Relaxed structures from a DFT study of Sb on Hf's site in HfZrO4 (P21)

They can include metastable forms and reference structures, such as a clean host or a free molecule. Learned potentials proposed many of the starting structures, and made any amorphous part.

A periodic cell (Hf15O64SbZr16, charge +1), relaxed in r2SCAN:
96
Lattice="-0.0046 0 10.5321 10.0993 0 5.2652 -0.0023 10.1551 5.266" pbc="T T T"
O 2.125 0.661 1.902
Zr 1.181 2.56 2.472
O 2.892 3.24 3.331
O 0.153 1.279 3.837
O 5.229 1.272 3.862
O 0.179 6.383 3.864
O 0.198 3.828 4.06
O 2.828 0.75 4.533
O 7.892 0.748 4.555
O 2.848 5.825 4.561
Hf 3.869 2.543 5.096
Hf 1.17 0.004 5.438
Hf 6.227 0.015 5.432
Hf 1.171 5.091 5.438
O 2.201 3.297 5.963
O 7.242 3.275 5.969
O 2.208 8.388 5.958
O 9.963 1.242 6.387
O 4.85 1.271 6.456
O 4.866 6.352 6.465
O 4.865 3.81 6.675
O 2.159 0.722 7.177
O 7.213 0.723 7.186
O 2.165 5.81 7.183
O 7.216 5.798 7.184
Zr 6.22 2.547 7.741
Zr 1.174 2.556 7.73
Zr 6.252 7.624 7.734
Zr 1.188 7.605 7.783
Zr 8.887 0.004 8.089
Zr 3.868 5.086 8.062
Zr 8.92 5.094 8.062
Zr 3.886 10.153 8.073
O 2.877 3.251 8.62
O 7.93 3.262 8.611
O 2.903 8.318 8.605
O 7.986 8.322 8.608
O 0.162 1.289 9.097
O 5.152 1.265 9.13
O 0.179 6.348 9.136
O 5.235 6.349 9.127
O 0.182 3.823 9.329
O 5.237 3.811 9.336
O 5.254 8.895 9.326
O 0.19 8.888 9.352
O 7.865 0.758 9.82
O 2.842 5.823 9.829
O 7.901 5.826 9.835
O 2.76 0.696 9.856
Hf 3.867 2.56 10.373
Hf 8.918 2.557 10.355
Hf 3.885 7.613 10.362
Hf 8.91 7.612 10.372
Hf 6.203 0.008 10.705
Hf 1.172 5.07 10.698
Hf 6.221 5.079 10.699
O 2.187 3.274 11.236
O 7.241 3.283 11.234
O 2.216 8.37 11.234
O 7.259 8.37 11.24
O 4.826 1.273 11.735
O 9.893 1.276 11.709
O 4.853 6.352 11.734
O 9.903 6.371 11.745
O 4.851 3.811 11.924
O 9.91 3.823 11.927
O 4.872 8.889 11.934
O 9.969 8.918 11.937
O 7.189 0.716 12.452
O 2.152 5.784 12.451
O 7.201 5.792 12.451
Zr 6.22 2.553 12.997
Zr 1.204 7.613 12.994
Zr 6.232 7.623 13.002
Zr 8.904 0.031 13.315
Zr 3.863 5.087 13.331
Zr 8.907 5.092 13.326
Zr 3.845 10.141 13.302
O 7.931 3.253 13.871
O 2.903 8.311 13.872
O 7.959 8.322 13.868
O 5.23 6.349 14.396
O 5.232 3.814 14.596
O 5.252 8.886 14.595
O 0.23 8.96 14.667
O 7.893 5.823 15.097
Hf 8.912 2.551 15.605
Hf 3.898 7.609 15.621
Hf 8.922 7.612 15.646
Hf 6.223 5.071 15.969
Sb 1.187 10.092 16.032
O 7.257 8.376 16.503
O 9.908 6.342 16.995
O 9.896 3.787 17.203
O 4.87 8.885 17.199
O 9.935 8.886 17.231

A periodic cell (Hf15O64SbZr16, charge -1), relaxed in r2SCAN:
96
Lattice="-0.0046 0 10.5321 10.0993 0 5.2652 -0.0023 10.1551 5.266" pbc="T T T"
O 2.186 0.741 1.992
Zr 1.149 2.559 2.458
Zr 3.89 0.018 2.81
O 2.889 3.249 3.337
O 0.219 1.275 3.886
O 5.247 1.287 3.863
O 0.195 6.326 3.862
O 0.19 3.811 4.057
O 2.882 0.733 4.593
O 7.888 0.734 4.565
O 2.861 5.813 4.561
Hf 3.874 2.551 5.086
Hf 1.178 0.013 5.423
Hf 6.226 0.003 5.428
Hf 1.173 5.082 5.424
O 2.194 3.277 5.943
O 7.25 3.277 5.946
O 2.236 8.252 6
O 4.849 6.346 6.449
O 4.848 1.283 6.459
O 9.742 1.385 6.607
O 4.868 3.813 6.658
O 2.146 0.699 7.213
O 7.159 0.661 7.198
O 2.136 5.745 7.199
O 7.199 5.78 7.183
Zr 6.249 2.549 7.715
Zr 1.168 2.561 7.718
Zr 1.166 7.609 7.745
Zr 6.216 7.629 7.717
Zr 3.898 0.028 8.043
Zr 8.932 0.03 8.049
Zr 3.863 5.082 8.054
Zr 8.918 5.094 8.054
O 2.9 3.239 8.599
O 7.95 3.248 8.594
O 2.883 8.332 8.614
O 7.881 8.323 8.611
O 0.034 1.378 8.987
O 5.305 1.299 9.122
O 0.171 6.359 9.136
O 5.226 6.359 9.119
O 0.2 3.84 9.326
O 5.254 3.833 9.316
O 0.199 8.9 9.319
O 5.235 8.896 9.321
O 3.045 0.741 9.829
O 7.917 0.736 9.827
O 2.848 5.821 9.824
O 7.9 5.815 9.824
Hf 8.925 7.619 10.346
Hf 8.93 2.54 10.355
Hf 3.9 2.567 10.357
Hf 3.87 7.624 10.353
Hf 6.22 0.025 10.684
Hf 1.164 5.095 10.699
Hf 6.222 5.093 10.692
O 2.201 3.274 11.216
O 7.246 3.286 11.214
O 7.234 8.341 11.21
O 2.194 8.351 11.23
O 4.868 1.296 11.737
O 9.915 1.276 11.687
O 9.898 6.332 11.72
O 4.844 6.352 11.721
O 4.875 3.827 11.929
O 9.902 3.811 11.922
O 4.856 8.883 11.915
O 9.865 8.827 11.967
O 7.203 0.728 12.434
O 7.202 5.788 12.444
O 2.15 5.784 12.452
Zr 6.233 2.562 12.993
Zr 1.163 7.643 12.984
Zr 6.239 7.635 12.98
Zr 8.906 0.005 13.297
Zr 3.852 5.084 13.322
Zr 8.908 5.091 13.329
O 7.91 3.293 13.874
O 2.876 8.347 13.889
O 7.93 8.311 13.874
O 5.234 6.353 14.379
O 0.119 8.819 14.474
O 5.234 3.822 14.59
O 5.261 8.899 14.569
O 7.895 5.828 15.098
Hf 8.935 2.527 15.614
Hf 3.909 7.612 15.594
Hf 8.917 7.644 15.615
Hf 6.226 5.074 15.955
Sb 1.3 10.099 15.959
O 7.236 8.368 16.489
O 9.893 6.379 16.994
O 9.898 8.906 17.149
O 9.931 3.868 17.182
O 4.854 8.903 17.177

A periodic cell (Hf15O64SbZr16, atomic moments summing to 0.9 μB), relaxed in r2SCAN:
96
Lattice="-0.0046 0 10.5321 10.0993 0 5.2652 -0.0023 10.1551 5.266" pbc="T T T"
O 2.15 0.694 1.952
Zr 1.159 2.565 2.46
Zr 3.894 0.009 2.806
O 2.89 3.241 3.329
O 0.192 1.283 3.87
O 5.24 1.281 3.861
O 0.186 6.357 3.858
O 0.194 3.824 4.053
O 2.86 0.739 4.56
O 7.89 0.741 4.559
O 2.857 5.817 4.559
Hf 3.871 2.549 5.088
Hf 1.172 0.015 5.425
Hf 6.226 0.011 5.428
Hf 1.172 5.092 5.426
O 2.194 3.288 5.946
O 7.246 3.273 5.954
O 2.223 8.309 5.973
O 4.845 1.278 6.455
O 9.832 1.319 6.522
O 4.86 6.348 6.452
O 4.867 3.812 6.662
O 2.15 0.708 7.192
O 7.177 0.686 7.195
O 2.149 5.775 7.189
O 7.206 5.788 7.179
Zr 6.235 2.548 7.724
Zr 1.17 2.562 7.72
Zr 6.236 7.627 7.719
Zr 1.179 7.605 7.767
Zr 3.873 0.007 8.033
Zr 8.916 0.03 8.064
Zr 3.867 5.083 8.055
Zr 8.919 5.099 8.053
O 2.892 3.241 8.604
O 7.944 3.252 8.595
O 2.896 8.322 8.603
O 7.943 8.317 8.599
O 0.089 1.344 9.035
O 5.226 1.283 9.124
O 0.176 6.356 9.136
O 5.231 6.356 9.118
O 0.193 3.835 9.322
O 5.246 3.822 9.322
O 0.196 8.899 9.329
O 5.248 8.896 9.317
O 2.924 0.712 9.837
O 7.892 0.752 9.821
O 2.847 5.82 9.824
O 7.901 5.82 9.826
Hf 3.881 2.564 10.363
Hf 8.925 2.553 10.354
Hf 3.878 7.619 10.355
Hf 8.919 7.615 10.354
Hf 6.211 0.019 10.689
Hf 1.166 5.085 10.695
Hf 6.22 5.088 10.691
O 2.189 3.269 11.221
O 7.241 3.285 11.219
O 2.202 8.359 11.225
O 7.247 8.355 11.217
O 4.846 1.285 11.734
O 9.903 1.28 11.697
O 4.849 6.352 11.722
O 9.901 6.356 11.73
O 4.86 3.819 11.921
O 9.905 3.821 11.919
O 4.865 8.886 11.917
O 9.924 8.877 11.942
O 7.196 0.724 12.438
O 2.15 5.783 12.448
O 7.202 5.79 12.443
Zr 6.225 2.56 12.991
Zr 1.183 7.633 12.983
Zr 6.24 7.631 12.986
Zr 8.905 0.023 13.303
Zr 3.856 5.086 13.321
Zr 8.906 5.093 13.326
O 7.917 3.278 13.871
O 2.894 8.324 13.873
O 7.952 8.317 13.86
O 5.233 6.352 14.381
O 5.231 3.819 14.589
O 0.182 8.886 14.56
O 5.263 8.894 14.574
O 7.894 5.83 15.095
Hf 8.928 2.538 15.607
Hf 3.913 7.609 15.598
Hf 8.92 7.635 15.625
Hf 6.227 5.071 15.956
Sb 1.247 10.082 16.002
O 7.245 8.374 16.489
O 9.9 6.367 16.991
O 9.915 3.838 17.186
O 4.862 8.894 17.181
O 9.914 8.901 17.183

A periodic cell (Hf31O128SbZr32, charge +1), relaxed in r2SCAN:
192
Lattice="10.1016 -10.1551 -0.0009 -10.1016 -10.1551 0.0009 -10.097 0 -10.5312" pbc="T T T"
Hf -13.971 -15.234 -10.362
Hf -8.928 -15.227 -10.361
Hf -13.984 -10.151 -10.359
Hf -8.928 -10.148 -10.36
Hf -3.876 -10.14 -10.365
Hf -13.978 -5.071 -10.361
Hf -8.927 -5.064 -10.359
Sb -19.002 -10.224 -10.284
O -7.904 -17.03 -9.822
O -12.948 -11.945 -9.83
O -7.896 -11.949 -9.83
O -2.833 -11.936 -9.818
O -12.953 -6.87 -9.828
O -7.899 -6.859 -9.832
O -2.85 -6.872 -9.835
O -7.886 -1.772 -9.837
O -10.226 -19.066 -9.416
O -10.298 -13.964 -9.331
O -5.244 -13.954 -9.33
O -15.367 -8.882 -9.326
O -10.302 -8.875 -9.337
O -5.24 -8.876 -9.334
O -10.293 -3.783 -9.316
O -5.238 -3.805 -9.332
O -10.297 -16.522 -9.122
O -5.239 -16.497 -9.135
O -15.329 -11.425 -9.127
O -10.28 -11.42 -9.123
O -5.223 -11.417 -9.128
O -0.121 -11.392 -9.122
O -10.282 -6.331 -9.13
O -5.231 -6.339 -9.127
O -7.968 -19.654 -8.622
O -12.994 -14.525 -8.607
O -7.948 -14.528 -8.606
O -2.892 -14.519 -8.612
O -13.004 -9.447 -8.609
O -7.942 -9.439 -8.613
O -2.87 -9.425 -8.619
O -7.933 -4.35 -8.611
Zr -8.918 -17.749 -8.061
Zr -13.958 -12.688 -8.062
Zr -8.917 -12.683 -8.063
Zr -3.872 -12.684 -8.061
Zr -13.968 -7.605 -8.064
Zr -8.92 -7.602 -8.066
Zr -3.869 -7.596 -8.064
Zr -8.907 -2.557 -8.006
Zr -11.287 -15.221 -7.73
Zr -6.236 -15.218 -7.735
Zr -16.305 -10.158 -7.718
Zr -1.208 -10.152 -7.707
Zr -11.287 -10.143 -7.734
Zr -6.237 -10.143 -7.736
Zr -11.291 -5.07 -7.73
Zr -6.226 -5.068 -7.727
O -7.208 -17.071 -7.199
O -12.257 -11.986 -7.183
O -7.205 -11.986 -7.191
O -2.142 -11.986 -7.195
O -12.263 -6.904 -7.19
O -7.21 -6.902 -7.189
O -2.161 -6.904 -7.182
O -7.195 -1.839 -7.19
O -9.92 -13.959 -6.669
O -4.869 -13.959 -6.671
O -14.967 -8.881 -6.665
O -9.922 -8.881 -6.676
O -4.867 -8.882 -6.674
O 0.161 -8.879 -6.696
O -9.924 -3.811 -6.656
O -4.866 -3.802 -6.665
O -9.902 -16.498 -6.468
O -4.861 -16.497 -6.469
O -14.957 -11.416 -6.462
O -9.907 -11.419 -6.456
O -4.849 -11.419 -6.466
O 0.197 -11.425 -6.451
O -9.906 -6.34 -6.465
O -4.855 -6.338 -6.461
O -7.252 -14.493 -5.969
O -2.204 -14.485 -5.966
O -12.305 -9.41 -5.969
O -7.252 -9.41 -5.969
O -2.206 -9.415 -5.958
O 2.835 -9.406 -5.994
O -7.257 -4.327 -5.966
O -2.2 -4.335 -5.963
Hf -6.226 -17.768 -5.437
Hf -11.271 -12.692 -5.43
Hf -6.221 -12.694 -5.442
Hf -1.175 -12.693 -5.42
Hf -11.276 -7.61 -5.437
Hf -6.225 -7.611 -5.438
Hf -1.178 -7.607 -5.433
Hf -6.216 -2.54 -5.422
Hf -8.93 -15.229 -5.1
Hf -3.879 -15.231 -5.097
Hf 1.173 -10.15 -5.093
Hf -13.975 -10.148 -5.092
Hf -8.929 -10.149 -5.1
Hf -3.887 -10.147 -5.092
Hf -8.925 -5.08 -5.087
Hf -3.873 -5.077 -5.089
O -2.853 -17.027 -4.569
O -7.889 -11.948 -4.567
O -2.851 -11.947 -4.567
O 2.208 -11.943 -4.565
O -7.895 -6.87 -4.564
O -2.854 -6.878 -4.556
O 2.199 -6.873 -4.571
O -2.837 -1.786 -4.555
O -5.246 -13.956 -4.067
O -0.191 -13.954 -4.061
O -10.297 -8.878 -4.083
O -5.252 -8.88 -4.069
O -0.198 -8.878 -4.075
O 4.849 -8.88 -4.072
O -5.238 -3.802 -4.059
O -0.19 -3.8 -4.069
O -5.237 -16.496 -3.865
O -0.184 -16.493 -3.862
O -5.233 -11.42 -3.864
O -0.18 -11.417 -3.857
O 4.879 -11.42 -3.857
O -5.23 -6.344 -3.852
O -0.184 -6.339 -3.864
O -10.264 -11.418 -3.835
O 2.159 -9.443 -3.351
O -2.898 -19.588 -3.348
O -7.943 -14.523 -3.348
O -2.893 -14.519 -3.347
O 2.16 -14.521 -3.34
O -7.945 -9.443 -3.345
O -2.907 -9.449 -3.334
O -2.886 -4.36 -3.34
Zr -3.875 -17.754 -2.801
Zr -8.895 -12.693 -2.809
Zr -3.859 -12.685 -2.8
Zr 1.186 -12.677 -2.793
Zr -8.923 -7.601 -2.796
Zr -3.876 -7.615 -2.788
Zr 1.182 -7.604 -2.8
Zr -3.853 -2.524 -2.793
Zr -6.233 -15.225 -2.468
Zr -1.181 -15.212 -2.469
Zr -6.252 -10.167 -2.493
Zr -11.292 -10.119 -2.48
Zr -1.187 -10.142 -2.467
Zr 3.867 -10.144 -2.467
Zr -6.236 -5.068 -2.462
Zr -1.178 -5.057 -2.47
O -2.163 -17.052 -1.928
O -7.197 -11.998 -1.923
O -2.156 -11.983 -1.921
O 2.899 -11.983 -1.921
O -7.213 -6.914 -1.909
O -2.166 -6.894 -1.922
O 2.889 -6.903 -1.925
O -2.114 -1.829 -1.919
O -4.869 -13.959 -1.405
O 0.184 -13.95 -1.4
O -9.951 -8.855 -1.446
O -4.95 -8.888 -1.396
O 0.17 -8.871 -1.407
O 5.226 -8.878 -1.408
O -4.867 -3.804 -1.401
O 0.177 -3.765 -1.402
O -4.861 -16.494 -1.2
O 0.19 -16.482 -1.199
O -4.852 -11.422 -1.201
O 0.193 -11.41 -1.196
O 5.261 -11.419 -1.199
O -4.858 -6.344 -1.191
O 0.192 -6.322 -1.202
O -9.866 -11.343 -1.126
O -2.203 -14.485 -0.701
O 2.848 -14.49 -0.694
O -7.348 -9.455 -0.674
O -2.229 -9.393 -0.71
O 2.843 -9.408 -0.704
O 7.886 -9.401 -0.712
O -2.202 -4.325 -0.695
O 2.844 -4.326 -0.704
Hf -1.182 -17.759 -0.197
Hf -6.194 -12.703 -0.179
Hf -1.173 -12.687 -0.167
Hf 3.877 -12.686 -0.17
Hf -6.231 -7.591 -0.152
Hf -1.178 -7.603 -0.173
Hf 3.871 -7.611 -0.17
Hf -1.192 -2.543 -0.157

A periodic cell (Hf31O128SbZr32, charge -1), relaxed in r2SCAN:
192
Lattice="10.1016 -10.1551 -0.0009 -10.1016 -10.1551 0.0009 -10.097 0 -10.5312" pbc="T T T"
Hf -13.96 -15.242 -10.361
Hf -8.924 -15.22 -10.358
Sb -18.878 -10.215 -10.35
Hf -3.876 -10.159 -10.355
Hf -13.969 -10.138 -10.365
Hf -8.919 -10.145 -10.362
Hf -13.971 -5.063 -10.358
Hf -8.917 -5.077 -10.364
O -7.888 -17.039 -9.833
O -2.86 -11.97 -9.836
O -12.942 -11.943 -9.83
O -7.897 -11.948 -9.833
O -12.942 -6.868 -9.833
O -7.893 -6.881 -9.836
O -2.842 -6.878 -9.828
O -7.859 -1.882 -9.794
O -5.243 -13.956 -9.332
O -10.288 -13.931 -9.33
O -15.315 -8.86 -9.317
O -10.285 -8.875 -9.334
O -5.253 -8.877 -9.332
O -10.291 -3.824 -9.336
O -5.23 -3.806 -9.338
O -0.369 -8.762 -9.156
O -5.218 -16.486 -9.124
O -10.257 -16.441 -9.131
O -0.222 -11.482 -9.078
O -15.325 -11.412 -9.136
O -10.276 -11.407 -9.132
O -5.242 -11.423 -9.124
O -10.276 -6.349 -9.128
O -5.222 -6.343 -9.123
O -12.986 -14.519 -8.609
O -7.935 -14.513 -8.605
O -2.89 -14.526 -8.604
O -2.946 -9.493 -8.574
O -12.98 -9.438 -8.612
O -7.938 -9.449 -8.605
O -7.948 -4.399 -8.596
O -7.909 -19.571 -8.532
Zr -8.947 -17.752 -8.061
Zr -13.962 -12.68 -8.068
Zr -8.913 -12.673 -8.065
Zr -3.86 -12.675 -8.062
Zr -13.961 -7.598 -8.063
Zr -8.907 -7.602 -8.066
Zr -3.851 -7.616 -8.064
Zr -8.926 -2.547 -8.041
Zr -11.279 -15.212 -7.732
Zr -6.234 -15.223 -7.726
Zr -16.307 -10.141 -7.712
Zr -11.275 -10.138 -7.738
Zr -6.224 -10.139 -7.732
Zr -1.167 -10.126 -7.734
Zr -11.281 -5.069 -7.738
Zr -6.225 -5.069 -7.735
O -7.211 -17.052 -7.175
O -12.25 -11.983 -7.194
O -7.203 -11.979 -7.184
O -2.171 -11.992 -7.168
O -12.246 -6.908 -7.196
O -7.193 -6.911 -7.192
O -2.152 -6.896 -7.185
O -7.207 -1.821 -7.177
O -9.914 -13.951 -6.666
O -4.867 -13.955 -6.669
O -14.952 -8.874 -6.658
O -9.914 -8.877 -6.69
O -4.868 -8.873 -6.662
O -9.923 -3.809 -6.662
O -4.866 -3.799 -6.673
O 0.221 -8.88 -6.613
O -9.905 -16.487 -6.462
O -4.847 -16.492 -6.464
O -14.942 -11.417 -6.464
O -9.894 -11.412 -6.478
O -4.854 -11.412 -6.462
O 0.198 -11.418 -6.452
O -9.896 -6.34 -6.467
O -4.848 -6.337 -6.463
O -7.25 -14.481 -5.96
O -2.196 -14.496 -5.965
O -12.299 -9.412 -5.971
O -7.245 -9.404 -5.962
O -2.194 -9.395 -5.966
O -7.253 -4.329 -5.968
O -2.2 -4.322 -5.964
O 2.883 -9.423 -5.932
Hf -6.224 -17.762 -5.434
Hf -11.27 -12.677 -5.439
Hf -6.216 -12.686 -5.434
Hf -1.173 -12.687 -5.436
Hf -11.271 -7.61 -5.442
Hf -6.218 -7.605 -5.435
Hf -1.16 -7.609 -5.432
Hf -6.223 -2.53 -5.439
Hf -8.922 -15.224 -5.09
Hf -3.872 -15.226 -5.096
Hf -13.974 -10.142 -5.088
Hf -8.92 -10.149 -5.103
Hf -3.866 -10.145 -5.102
Hf 1.181 -10.145 -5.089
Hf -8.927 -5.07 -5.094
Hf -3.873 -5.067 -5.098
O -2.848 -17.029 -4.571
O 2.205 -11.956 -4.561
O -7.889 -11.945 -4.559
O -2.839 -11.941 -4.561
O -7.896 -6.863 -4.578
O -2.837 -6.863 -4.57
O 2.205 -6.869 -4.561
O -2.848 -1.79 -4.568
O -5.243 -13.954 -4.067
O -0.192 -13.951 -4.065
O -10.279 -8.88 -4.123
O -5.236 -8.875 -4.068
O 4.854 -8.872 -4.061
O -5.25 -3.803 -4.072
O -0.195 -3.796 -4.065
O -0.195 -8.872 -4.048
O -5.227 -16.493 -3.861
O -0.19 -16.49 -3.866
O -10.291 -11.414 -3.904
O -5.217 -11.42 -3.868
O -0.175 -11.413 -3.858
O 4.867 -11.413 -3.867
O -5.228 -6.337 -3.865
O -0.175 -6.335 -3.861
O -2.881 -9.441 -3.351
O -2.895 -19.587 -3.349
O -7.943 -14.526 -3.339
O -2.887 -14.517 -3.349
O 2.155 -14.528 -3.34
O -7.946 -9.45 -3.319
O 2.155 -9.445 -3.332
O -2.896 -4.372 -3.341
Zr -3.864 -17.752 -2.792
Zr -8.929 -12.67 -2.801
Zr -3.853 -12.68 -2.805
Zr 1.185 -12.679 -2.798
Zr -8.93 -7.595 -2.809
Zr -3.853 -7.592 -2.804
Zr 1.185 -7.602 -2.793
Zr -3.878 -2.527 -2.799
Zr -6.235 -15.223 -2.47
Zr -1.182 -15.214 -2.455
Zr -11.29 -10.154 -2.487
Zr -6.201 -10.131 -2.479
Zr -1.176 -10.136 -2.466
Zr 3.871 -10.139 -2.467
Zr -6.236 -5.068 -2.467
Zr -1.181 -5.066 -2.465
O -2.192 -17.011 -1.908
O -7.211 -11.969 -1.906
O -2.144 -11.983 -1.928
O 2.892 -11.984 -1.923
O -7.201 -6.912 -1.922
O -2.143 -6.912 -1.924
O 2.898 -6.909 -1.925
O -2.209 -1.832 -1.91
O -10.079 -8.77 -1.552
O -4.86 -13.96 -1.41
O 0.183 -13.944 -1.399
O -4.79 -8.864 -1.412
O 0.191 -8.878 -1.399
O 5.231 -8.876 -1.404
O -4.871 -3.798 -1.404
O 0.194 -3.832 -1.401
O -9.968 -11.492 -1.309
O -4.862 -16.491 -1.195
O 0.201 -16.469 -1.196
O -4.825 -11.417 -1.215
O 0.204 -11.41 -1.2
O 5.23 -11.413 -1.196
O -4.843 -6.325 -1.202
O 0.201 -6.35 -1.197
O -2.201 -14.47 -0.695
O 2.854 -14.49 -0.701
O -7.049 -9.428 -0.692
O -2.178 -9.422 -0.691
O 2.853 -9.41 -0.7
O 7.885 -9.422 -0.686
O -2.197 -4.341 -0.7
O 2.866 -4.342 -0.698
Hf -1.163 -17.787 -0.171
Hf -6.182 -12.702 -0.194
Hf -1.167 -12.676 -0.169
Hf 3.877 -12.69 -0.168
Hf -6.199 -7.594 -0.168
Hf -1.167 -7.613 -0.166
Hf 3.884 -7.611 -0.169
Hf -1.172 -2.534 -0.174

A periodic cell (Hf31O128SbZr32, atomic moments summing to 0.9 μB), relaxed in r2SCAN:
192
Lattice="10.1016 -10.1551 -0.0009 -10.1016 -10.1551 0.0009 -10.097 0 -10.5312" pbc="T T T"
Hf -13.966 -15.237 -10.361
Hf -8.925 -15.22 -10.361
Hf -13.975 -10.145 -10.361
Hf -8.923 -10.146 -10.361
Hf -3.875 -10.15 -10.359
Hf -13.977 -5.068 -10.36
Hf -8.922 -5.07 -10.361
Sb -18.944 -10.234 -10.308
O -7.9 -17.04 -9.83
O -2.843 -11.955 -9.83
O -12.946 -11.946 -9.832
O -7.895 -11.949 -9.832
O -12.948 -6.87 -9.832
O -7.896 -6.871 -9.834
O -2.848 -6.875 -9.83
O -7.876 -1.83 -9.818
O -5.243 -13.955 -9.331
O -10.292 -13.944 -9.331
O -15.343 -8.873 -9.321
O -10.293 -8.874 -9.335
O -5.248 -8.876 -9.333
O -0.258 -8.838 -9.262
O -10.292 -3.801 -9.325
O -5.235 -3.804 -9.335
O -10.272 -16.471 -9.127
O -5.23 -16.493 -9.131
O -15.33 -11.419 -9.133
O -10.277 -11.412 -9.128
O -5.231 -11.42 -9.126
O -0.161 -11.431 -9.112
O -10.279 -6.339 -9.13
O -5.227 -6.342 -9.125
O -7.947 -19.623 -8.577
O -12.989 -14.522 -8.607
O -7.941 -14.522 -8.606
O -2.892 -14.523 -8.609
O -2.913 -9.462 -8.593
O -12.993 -9.443 -8.61
O -7.94 -9.444 -8.608
O -7.942 -4.375 -8.602
Zr -8.937 -17.747 -8.06
Zr -13.959 -12.684 -8.066
Zr -8.914 -12.677 -8.064
Zr -3.863 -12.68 -8.062
Zr -13.965 -7.602 -8.065
Zr -8.914 -7.601 -8.066
Zr -3.86 -7.608 -8.064
Zr -8.915 -2.553 -8.022
Zr -11.28 -15.213 -7.73
Zr -6.235 -15.222 -7.732
Zr -16.304 -10.148 -7.715
Zr -11.281 -10.139 -7.736
Zr -6.229 -10.141 -7.734
Zr -1.181 -10.128 -7.724
Zr -11.286 -5.069 -7.736
Zr -6.225 -5.068 -7.731
O -7.208 -17.066 -7.189
O -12.253 -11.984 -7.19
O -7.203 -11.983 -7.188
O -2.151 -11.987 -7.189
O -12.255 -6.906 -7.194
O -7.201 -6.906 -7.191
O -2.152 -6.903 -7.186
O -7.199 -1.832 -7.188
O -9.915 -13.953 -6.667
O -4.867 -13.957 -6.67
O -14.959 -8.878 -6.662
O -9.916 -8.879 -6.681
O -4.867 -8.878 -6.667
O -9.921 -3.808 -6.66
O -4.865 -3.8 -6.669
O 0.195 -8.875 -6.645
O -9.904 -16.49 -6.465
O -4.854 -16.495 -6.467
O -14.95 -11.415 -6.466
O -9.901 -11.414 -6.468
O -4.85 -11.415 -6.465
O 0.202 -11.42 -6.457
O -9.902 -6.338 -6.468
O -4.851 -6.337 -6.462
O -7.249 -14.489 -5.965
O -2.201 -14.488 -5.968
O -12.301 -9.411 -5.969
O -7.247 -9.409 -5.964
O -2.198 -9.403 -5.962
O 2.861 -9.417 -5.965
O -7.254 -4.329 -5.967
O -2.199 -4.329 -5.963
Hf -6.224 -17.766 -5.436
Hf -11.27 -12.683 -5.434
Hf -6.219 -12.689 -5.438
Hf -1.173 -12.687 -5.432
Hf -11.272 -7.609 -5.441
Hf -6.222 -7.608 -5.436
Hf -1.169 -7.606 -5.429
Hf -6.219 -2.535 -5.431
Hf -8.925 -15.225 -5.095
Hf -3.875 -15.229 -5.097
Hf -13.975 -10.144 -5.09
Hf -8.924 -10.148 -5.1
Hf -3.876 -10.145 -5.098
Hf 1.177 -10.147 -5.091
Hf -8.927 -5.074 -5.091
Hf -3.873 -5.071 -5.093
O -2.85 -17.028 -4.571
O 2.206 -11.95 -4.566
O -7.891 -11.947 -4.563
O -2.845 -11.945 -4.568
O -7.898 -6.868 -4.573
O -2.846 -6.87 -4.562
O 2.202 -6.872 -4.566
O -2.845 -1.789 -4.563
O -5.244 -13.955 -4.068
O -0.192 -13.951 -4.064
O -10.29 -8.878 -4.101
O -5.245 -8.877 -4.067
O -0.196 -8.874 -4.059
O 4.852 -8.876 -4.066
O -5.245 -3.801 -4.065
O -0.192 -3.797 -4.066
O -5.234 -16.493 -3.864
O -0.187 -16.49 -3.865
O -10.279 -11.416 -3.869
O -5.226 -11.42 -3.867
O -0.179 -11.414 -3.861
O 4.874 -11.417 -3.863
O -5.23 -6.341 -3.86
O -0.178 -6.336 -3.862
O -2.898 -19.589 -3.347
O -7.943 -14.524 -3.343
O -2.891 -14.518 -3.348
O 2.157 -14.525 -3.34
O -7.947 -9.45 -3.33
O -2.894 -9.445 -3.342
O 2.157 -9.444 -3.342
O -2.89 -4.368 -3.34
Zr -3.869 -17.751 -2.797
Zr -8.913 -12.679 -2.804
Zr -3.856 -12.681 -2.804
Zr 1.185 -12.677 -2.798
Zr -8.928 -7.597 -2.801
Zr -3.865 -7.603 -2.796
Zr 1.184 -7.603 -2.796
Zr -3.864 -2.526 -2.796
Zr -6.235 -15.222 -2.469
Zr -1.182 -15.213 -2.462
Zr -11.289 -10.132 -2.48
Zr -6.227 -10.149 -2.485
Zr -1.181 -10.138 -2.466
Zr 3.869 -10.141 -2.467
Zr -6.235 -5.069 -2.465
Zr -1.179 -5.063 -2.466
O -2.176 -17.033 -1.919
O -7.201 -11.988 -1.916
O -2.149 -11.983 -1.928
O 2.897 -11.984 -1.923
O -7.206 -6.914 -1.915
O -2.155 -6.905 -1.923
O 2.894 -6.906 -1.926
O -2.155 -1.836 -1.918
O -10.012 -8.809 -1.491
O -4.863 -13.958 -1.407
O 0.184 -13.945 -1.4
O -4.869 -8.877 -1.402
O 0.182 -8.875 -1.402
O 5.229 -8.876 -1.405
O -4.868 -3.802 -1.403
O 0.185 -3.801 -1.402
O -4.861 -16.492 -1.198
O 0.198 -16.472 -1.198
O -9.907 -11.424 -1.218
O -4.837 -11.421 -1.209
O 0.199 -11.409 -1.2
O 5.248 -11.416 -1.199
O -4.852 -6.336 -1.197
O 0.198 -6.336 -1.198
O -2.2 -14.478 -0.697
O 2.853 -14.49 -0.698
O -7.181 -9.449 -0.681
O -2.202 -9.409 -0.7
O 2.849 -9.41 -0.702
O 7.886 -9.414 -0.698
O -2.199 -4.334 -0.697
O 2.856 -4.336 -0.699
Hf -1.168 -17.773 -0.178
Hf -6.186 -12.703 -0.189
Hf -1.17 -12.68 -0.17
Hf 3.879 -12.688 -0.169
Hf -6.218 -7.597 -0.161
Hf -1.172 -7.608 -0.17
Hf 3.877 -7.61 -0.17
Hf -1.181 -2.541 -0.169
